Relaxed structures from a DFT study of gaseous SiEt2; name: diethylsilicon

They can include metastable forms and fragments. An ion may have rearranged or come apart. Learned potentials proposed many of the starting structures.

The neutral form of SiEt2 (4 C, 10 H and 1 Si atoms, singlet), relaxed in ωB97X-D3(BJ):
15
pbc="F F F"
Si -0.695 -0.64 -0.089
C 1.636 -2.065 -1.084
C 1.117 -0.692 -0.647
H 0.986 -2.51 -1.854
H 2.657 -2.016 -1.497
H 1.656 -2.771 -0.238
H 1.14 0.019 -1.501
H 1.773 -0.232 0.114
C -2.07 1.664 1.031
C -0.692 1.085 0.699
H -2.004 2.618 1.579
H -2.655 1.85 0.115
H -2.658 0.965 1.648
H -0.09 1.788 0.095
H -0.101 0.939 1.629

The cation of SiEt2 (4 C, 10 H and 1 Si atoms, charge +1, doublet), relaxed in ωB97X-D3(BJ):
15
pbc="F F F"
Si -0.751 0.152 1.2
C 0.368 -1.727 0.442
C -1.133 -1.348 0.242
H 0.483 -2.663 1.005
H 0.918 -1.768 -0.507
H 0.964 -0.983 1.065
H -1.404 -1.168 -0.807
H -1.824 -2.063 0.702
C 0.544 1.394 -1.013
C -0.039 1.657 0.383
H -0.183 0.915 -1.685
H 1.448 0.77 -0.967
H 0.83 2.354 -1.47
H 0.685 2.129 1.067
H -0.904 2.349 0.343

The anion of SiEt2 (4 C, 10 H and 1 Si atoms, charge -1, doublet), relaxed in ωB97X-D3(BJ):
15
pbc="F F F"
Si -0.732 -0.679 -0.085
C 1.633 -2.069 -1.126
C 1.174 -0.734 -0.533
H 1.07 -2.3 -2.047
H 2.712 -2.096 -1.378
H 1.435 -2.897 -0.422
H 1.398 0.086 -1.244
H 1.762 -0.51 0.38
C -2.078 1.656 1.074
C -0.714 1.161 0.586
H -2.064 2.698 1.453
H -2.824 1.609 0.26
H -2.46 1.012 1.885
H -0.339 1.83 -0.215
H 0.025 1.234 1.41
